Relaxed crystal structures

Mn3Al (P63/mmc), relaxed in r2SCAN:
{"group": "P6_3/mmc", "cell": {"a": 5.511, "c": 4.407}, "sites": [["Mn", "6h", 0.8337, 0.6674, 0.25], ["Al", "2c", "1/3", "2/3", 0.25]]}

Mn6IrAl (Amm2), relaxed in r2SCAN:
{"group": "Amm2", "cell": {"a": 4.41, "b": 5.618, "c": 9.188}, "sites": [["Mn", "2a", 0, 0, 0], ["Mn", "2b", 0.5, 0, 0.3291], ["Mn", "4d", 0, 0.2448, 0.2568], ["Mn", "4e", 0.5, 0.2461, 0.0657], ["Ir", "2a", 0, 0, 0.5119], ["Al", "2b", 0.5, 0, 0.8145]]}

Mn3IrAl (P212121), relaxed in r2SCAN:
{"group": "P2_12_12_1", "cell": {"a": 6.618, "b": 6.647, "c": 6.673}, "sites": [["Mn", "4a", 0.0497, 0.1426, 0.2947], ["Mn", "4a", 0.1205, 0.7979, 0.5411], ["Mn", "4a", 0.197, 0.5388, 0.8875], ["Ir", "4a", 0.1856, 0.1836, 0.6889], ["Al", "4a", 0.0662, 0.934, 0.9338]]}

Mn4IrAl (Amm2), relaxed in r2SCAN:
{"group": "Amm2", "cell": {"a": 3.821, "b": 3.758, "c": 11.696}, "sites": [["Mn", "2a", 0, 0, 0.5045], ["Mn", "2b", 0.5, 0, 0], ["Mn", "2b", 0.5, 0, 0.6648], ["Mn", "2b", 0.5, 0, 0.3301], ["Ir", "2a", 0, 0, 0.1668], ["Al", "2a", 0, 0, 0.8289]]}

Mn4Ni3Al (Imm2), relaxed in r2SCAN:
{"group": "Imm2", "cell": {"a": 3.455, "b": 3.711, "c": 15.499}, "sites": [["Mn", "2a", 0, 0, 0], ["Mn", "2a", 0, 0, 0.2563], ["Mn", "2b", 0, 0.5, 0.1269], ["Mn", "2b", 0, 0.5, 0.6286], ["Ni", "2a", 0, 0, 0.5041], ["Ni", "2a", 0, 0, 0.753], ["Ni", "2b", 0, 0.5, 0.8804], ["Al", "2b", 0, 0.5, 0.3748]]}

Mn3Ir2Al (Fd-3m), relaxed in r2SCAN:
{"group": "Fd-3m", "origin": 2, "cell": {"a": 11.394}, "sites": [["Mn", "48f", 0.3231, 0.125, 0.125], ["Ir", "32e", 0.284, 0.284, 0.284], ["Al", "16d", 0.5, 0.5, 0.5]]}

Mn6RhAl (Amm2), relaxed in r2SCAN:
{"group": "Amm2", "cell": {"a": 4.413, "b": 5.663, "c": 9.153}, "sites": [["Mn", "2a", 0, 0, 0], ["Mn", "2b", 0.5, 0, 0.3238], ["Mn", "4d", 0, 0.2436, 0.2577], ["Mn", "4e", 0.5, 0.2454, 0.0609], ["Rh", "2a", 0, 0, 0.5135], ["Al", "2b", 0.5, 0, 0.8085]]}
